Relaxed point defects in AgZn2InS4 (I-4)

Each is one defect in a periodic cell, named by the atoms that it adds and removes. Nearby atoms may have rearranged, and its site needn't be the most stable one. Unless it was free, the lattice is the bulk crystal's, which may come from another functional.

One interstitial Zn atom (Ag6In6S24Zn13, charge +1, atomic moments summing to 0.7 μB), loosely relaxed in r2SCAN+rVV10:
49
Lattice="2.7926 -8.3777 -5.5343 2.7926 8.3777 -5.5343 8.3777 -2.7926 5.5343" pbc="T T T"
In 8.015 0.004 -8.447
Zn 5.602 -2.787 -8.343
S 4.411 -4.172 -6.923
S 4.384 1.379 -6.939
S 6.754 -1.471 -6.844
Ag 8.431 -2.774 -5.564
Zn 5.649 -5.551 -5.529
Ag 2.861 -2.799 -5.539
Zn 5.566 -0.029 -5.521
Ag 2.869 2.81 -5.532
Ag 8.357 2.764 -5.524
Ag 2.778 8.309 -5.491
Zn 11.208 0.026 -5.447
S 4.016 -6.647 -4.349
S 12.506 -4.372 -4.156
S 9.83 -1.268 -4.161
S 6.983 1.213 -4.16
S 4.268 4.358 -4.157
S 7.035 -4.335 -4.139
S 4.223 -1.266 -4.108
Zn 8.284 -8.425 -2.974
Zn 2.772 -5.536 -2.777
In 5.628 -2.803 -2.801
In 11.217 -2.766 -2.769
Zn 8.413 -0.015 -2.796
In 5.585 2.749 -2.815
In 11.179 2.768 -2.769
Zn 8.388 5.327 -2.826
Zn 8.425 -5.45 -2.69
Zn 2.827 -0.042 -2.738
S 9.603 -9.741 -1.507
S 7.177 -7.05 -1.461
S 4.102 -4.19 -1.43
S 9.72 -4.129 -1.354
S 1.53 -1.418 -1.39
S 7.179 -1.44 -1.425
S 4.059 1.418 -1.386
S 9.653 1.372 -1.392
S 7.105 4.091 -1.383
Zn 2.8 -2.846 -0.109
Ag 5.601 -0.049 -0.108
Zn 8.407 2.749 -0.054
Zn 8.417 -2.778 -0.008
S 7.068 -4.113 1.32
S 9.786 -7.075 1.385
S 4.229 -1.659 1.408
S 9.85 -1.582 1.367
S 7.053 1.478 1.493
In 8.621 -0.052 2.805

S in place of one In atom (Ag6In5S25Zn12, charge +2, atomic moments summing to 0.7 μB), loosely relaxed in r2SCAN+rVV10:
48
Lattice="2.7926 -8.3777 -5.5343 2.7926 8.3777 -5.5343 8.3777 -2.7926 5.5343" pbc="T T T"
Zn 5.503 -2.696 -8.304
S 4.325 1.384 -6.983
S 4.353 -4.223 -6.939
S 6.844 -1.34 -6.909
Ag 8.417 -2.914 -5.695
Zn 5.505 -0.008 -5.58
Ag 2.88 2.855 -5.551
Zn 5.65 -5.469 -5.511
Ag 2.829 -2.82 -5.513
Zn 11.115 0.011 -5.516
Ag 8.271 2.751 -5.464
S 4.026 4.519 -4.261
S 4.262 -6.828 -4.231
S 12.464 -4.286 -4.196
S 9.705 -1.298 -4.197
S 7.037 -4.311 -4.1
S 4.273 -1.273 -4.133
S 6.908 1.334 -3.894
Zn 2.881 0.042 -2.854
In 5.565 -8.341 -2.779
Zn 2.823 -5.589 -2.836
In 11.099 -2.795 -2.77
Zn 8.372 -5.589 -2.671
In 5.611 -2.823 -2.723
S 5.745 2.667 -2.744
Zn 8.47 -0.098 -2.64
S 4.302 1.548 -1.485
S 6.99 3.835 -1.522
S 9.529 -9.796 -1.372
S 4.019 -4.181 -1.394
S 1.6 -1.299 -1.437
S 9.697 1.437 -1.384
S 7.041 -6.979 -1.334
S 9.648 -4.177 -1.332
S 7.119 -1.429 -1.329
Zn 2.743 -2.762 -0.055
Zn 8.404 -2.799 0.047
Ag 5.539 0.016 0.009
Zn 8.385 2.615 0.122
S 9.736 -7.137 1.384
S 6.987 -4.079 1.39
S 4.118 -1.533 1.375
S 9.791 -1.499 1.394
S 6.957 1.472 1.495
Zn 5.6 -2.741 2.643
In 8.459 -5.528 2.757
In 8.367 -0.068 2.843
Ag 8.365 -2.783 5.514

Ag in place of one S atom (Ag7In6S23Zn12, charge -3), relaxed in r2SCAN+rVV10:
48
Lattice="2.7926 -8.3777 -5.5343 2.7926 8.3777 -5.5343 8.3777 -2.7926 5.5343" pbc="T T T"
Zn 5.422 2.882 -8.35
Zn 5.756 -2.984 -8.344
In 8.24 0.008 -8.31
S 4.3 1.401 -6.968
S 4.279 -4.178 -6.938
S 6.776 -1.412 -6.945
Ag 8.383 -2.756 -5.555
Zn 5.86 0.351 -5.552
Zn 5.37 5.613 -5.56
Zn 5.461 -5.621 -5.536
Ag 2.855 -2.664 -5.465
Zn 11.157 -0.022 -5.526
Ag 3.152 2.623 -5.082
Ag 7.827 1.257 -4.36
S 6.889 -4.317 -4.181
S 4.252 -1.025 -4.188
S 4.056 -6.817 -4.128
S 12.699 -4.346 -4.05
S 9.774 -1.263 -4.046
S 4.587 4.201 -3.907
In 10.227 2.24 -3.243
In 5.515 -2.678 -2.903
Zn 8.366 -5.535 -2.823
In 11.223 -2.838 -2.785
Zn 8.23 5.68 -2.79
Zn 2.577 -0.218 -2.619
In 6.019 2.201 -2.562
Zn 8.629 0.007 -2.313
S 1.238 -1.726 -1.576
S 7.16 -7.042 -1.534
S 3.936 -4.022 -1.541
S 9.6 -9.729 -1.424
S 9.59 -4.131 -1.395
S 7.051 -1.391 -1.401
S 3.766 1.321 -1.36
S 7.249 4.256 -1.273
S 9.846 1.262 -0.829
Ag 5.821 -5.185 -0.534
Zn 8.355 -2.724 -0.009
Ag 5.529 0.139 -0.021
Zn 8.515 2.89 0.045
S 9.681 -7.04 1.307
S 6.866 -3.812 1.315
S 4.053 -1.451 1.33
S 7.021 1.617 1.378
S 9.729 -1.588 1.457
In 8.351 0.023 2.738
Ag 8.438 -2.867 5.375

Ag in place of one S atom (Ag7In6S23Zn12, charge +2, atomic moments summing to 0.6 μB), loosely relaxed in r2SCAN+rVV10:
48
Lattice="2.7926 -8.3777 -5.5343 2.7926 8.3777 -5.5343 8.3777 -2.7926 5.5343" pbc="T T T"
Zn 5.572 -2.806 -8.304
Zn 5.571 2.745 -8.322
S 4.341 -4.2 -6.921
S 6.877 -1.405 -6.946
S 4.253 1.384 -6.944
Zn 5.338 -0.232 -5.811
Zn 5.57 -5.571 -5.523
Ag 8.354 -2.829 -5.499
Ag 13.945 -2.784 -5.511
S 12.555 -4.356 -4.154
S 9.823 -1.276 -4.193
S 4.193 4.41 -4.205
S 4.213 -6.841 -4.146
S 6.993 -4.391 -4.132
S 4.255 -1.263 -4.064
Ag 6.066 0.303 -3.065
In 5.661 2.967 -2.885
In 5.597 -8.368 -2.799
In 11.156 -2.857 -2.812
Zn 8.394 -5.638 -2.727
In 5.575 -2.992 -2.73
Zn 2.713 0.079 -2.747
Zn 8.717 -0.247 -2.529
S 4.038 1.517 -1.476
S 9.657 -9.725 -1.383
S 7.104 -7.032 -1.356
S 9.621 -4.165 -1.379
S 7.108 -1.486 -1.394
S 1.529 -1.372 -1.407
S 9.604 1.477 -1.393
S 7.141 4.243 -1.39
S 3.95 -4.211 -1.34
Ag 5.729 -5.399 -0.171
Ag 5.538 0.08 -0.079
Zn 8.436 -8.352 0
Ag 11.17 -5.584 -0.017
Zn 2.787 -2.692 -0.002
Ag 11.154 0.073 0.007
Zn 8.313 2.823 0.019
Zn 8.415 -2.852 0.085
S 9.779 -7.106 1.411
S 6.98 -4.044 1.444
S 4.201 -1.495 1.368
S 9.746 -1.492 1.368
S 6.979 1.529 1.385
In 8.405 -5.572 2.77
Zn 5.591 -2.713 2.785
In 8.371 0.029 2.769

Ag in place of one S atom (Ag7In6S23Zn12, charge -2, atomic moments summing to 0.6 μB), relaxed in r2SCAN+rVV10:
48
Lattice="2.7926 -8.3777 -5.5343 2.7926 8.3777 -5.5343 8.3777 -2.7926 5.5343" pbc="T T T"
Zn 5.616 -2.852 -8.255
In 8.248 0.006 -8.298
Zn 5.453 2.861 -8.319
S 4.276 -4.192 -6.877
S 6.794 -1.375 -6.865
S 4.349 1.36 -6.919
Ag 8.407 -2.857 -5.617
Zn 5.552 -5.606 -5.526
Zn 11.206 -0.064 -5.509
Ag 2.776 -2.738 -5.429
Zn 5.712 0.191 -5.398
Ag 3.116 2.756 -5.24
Ag 7.72 1.299 -4.383
S 4.105 -6.799 -4.131
S 12.632 -4.358 -4.12
S 6.924 -4.313 -4.128
S 9.845 -1.396 -4.108
S 4.219 -1.135 -4.134
S 4.39 4.417 -3.977
In 10.118 2.201 -3.364
In 5.723 2.451 -2.969
Zn 8.373 -5.55 -2.768
In 5.535 -2.729 -2.811
Zn 8.226 5.625 -2.765
In 11.263 -2.88 -2.737
Zn 2.657 -0.105 -2.603
Zn 8.71 -0.138 -2.489
S 1.326 -1.621 -1.6
S 7.148 -7.062 -1.466
S 9.604 -9.783 -1.401
S 3.953 -4.086 -1.433
S 9.607 -4.132 -1.359
S 7.089 -1.352 -1.41
S 3.95 1.4 -1.374
S 7.151 4.097 -1.41
S 9.772 1.272 -0.991
Ag 5.956 -5.115 -0.486
Zn 2.615 -2.647 -0.062
Ag 0.109 -0.082 -0.117
Zn 8.427 -2.658 0.008
Ag 5.565 0.092 0.036
Zn 8.416 2.815 0.011
S 9.628 -7.06 1.397
S 6.981 -3.777 1.376
S 4.084 -1.453 1.367
S 9.806 -1.503 1.449
S 7.015 1.586 1.437
In 8.359 -0.006 2.788

In in place of one S atom (Ag6In7S23Zn12, charge -3), loosely relaxed in r2SCAN+rVV10:
48
Lattice="2.7926 -8.3777 -5.5343 2.7926 8.3777 -5.5343 8.3777 -2.7926 5.5343" pbc="T T T"
Zn 5.523 -2.889 -8.323
In 8.318 -0.063 -8.319
S 4.157 1.413 -7.115
S 6.719 -1.42 -7.014
S 4.249 -4.223 -6.905
Zn 5.549 0.209 -5.798
Zn 5.523 -5.565 -5.482
Ag 8.263 -2.696 -5.508
Zn 11.185 -0.058 -5.481
Zn 5.592 5.539 -5.482
Ag 2.87 -2.696 -5.449
Ag 2.993 2.685 -5.302
In 7.328 1.187 -4.387
S 4.176 -0.97 -4.25
S 12.572 -4.376 -4.167
S 4.152 -6.827 -4.095
S 6.926 -4.324 -4.124
S 9.822 -1.311 -4.113
S 4.248 4.383 -4.044
In 11.11 -2.918 -2.857
In 5.501 -2.625 -2.886
Zn 8.346 -5.586 -2.834
Zn 2.749 -5.536 -2.762
In 5.675 2.622 -2.797
Zn 2.769 0.018 -2.703
In 11.096 2.72 -2.71
Zn 8.318 5.567 -2.691
Zn 8.539 0.035 -2.562
S 7.208 -7.114 -1.495
S 9.644 -9.771 -1.375
S 9.589 -4.231 -1.399
S 4.046 -4.14 -1.417
S 1.559 -1.482 -1.388
S 7.175 -1.477 -1.349
S 3.921 1.421 -1.288
S 7.082 4.258 -1.277
S 9.778 1.372 -1.108
Ag 5.863 -5.397 -0.316
Ag 5.606 0.007 -0.079
Zn 8.365 -2.848 0.041
Ag 0.04 -0.029 -0.021
Zn 8.359 2.836 -0.042
S 9.749 -7.079 1.364
S 9.748 -1.592 1.418
S 4.206 -1.543 1.392
S 6.987 1.578 1.35
S 6.976 -4.05 1.467
In 8.336 -0.007 2.703
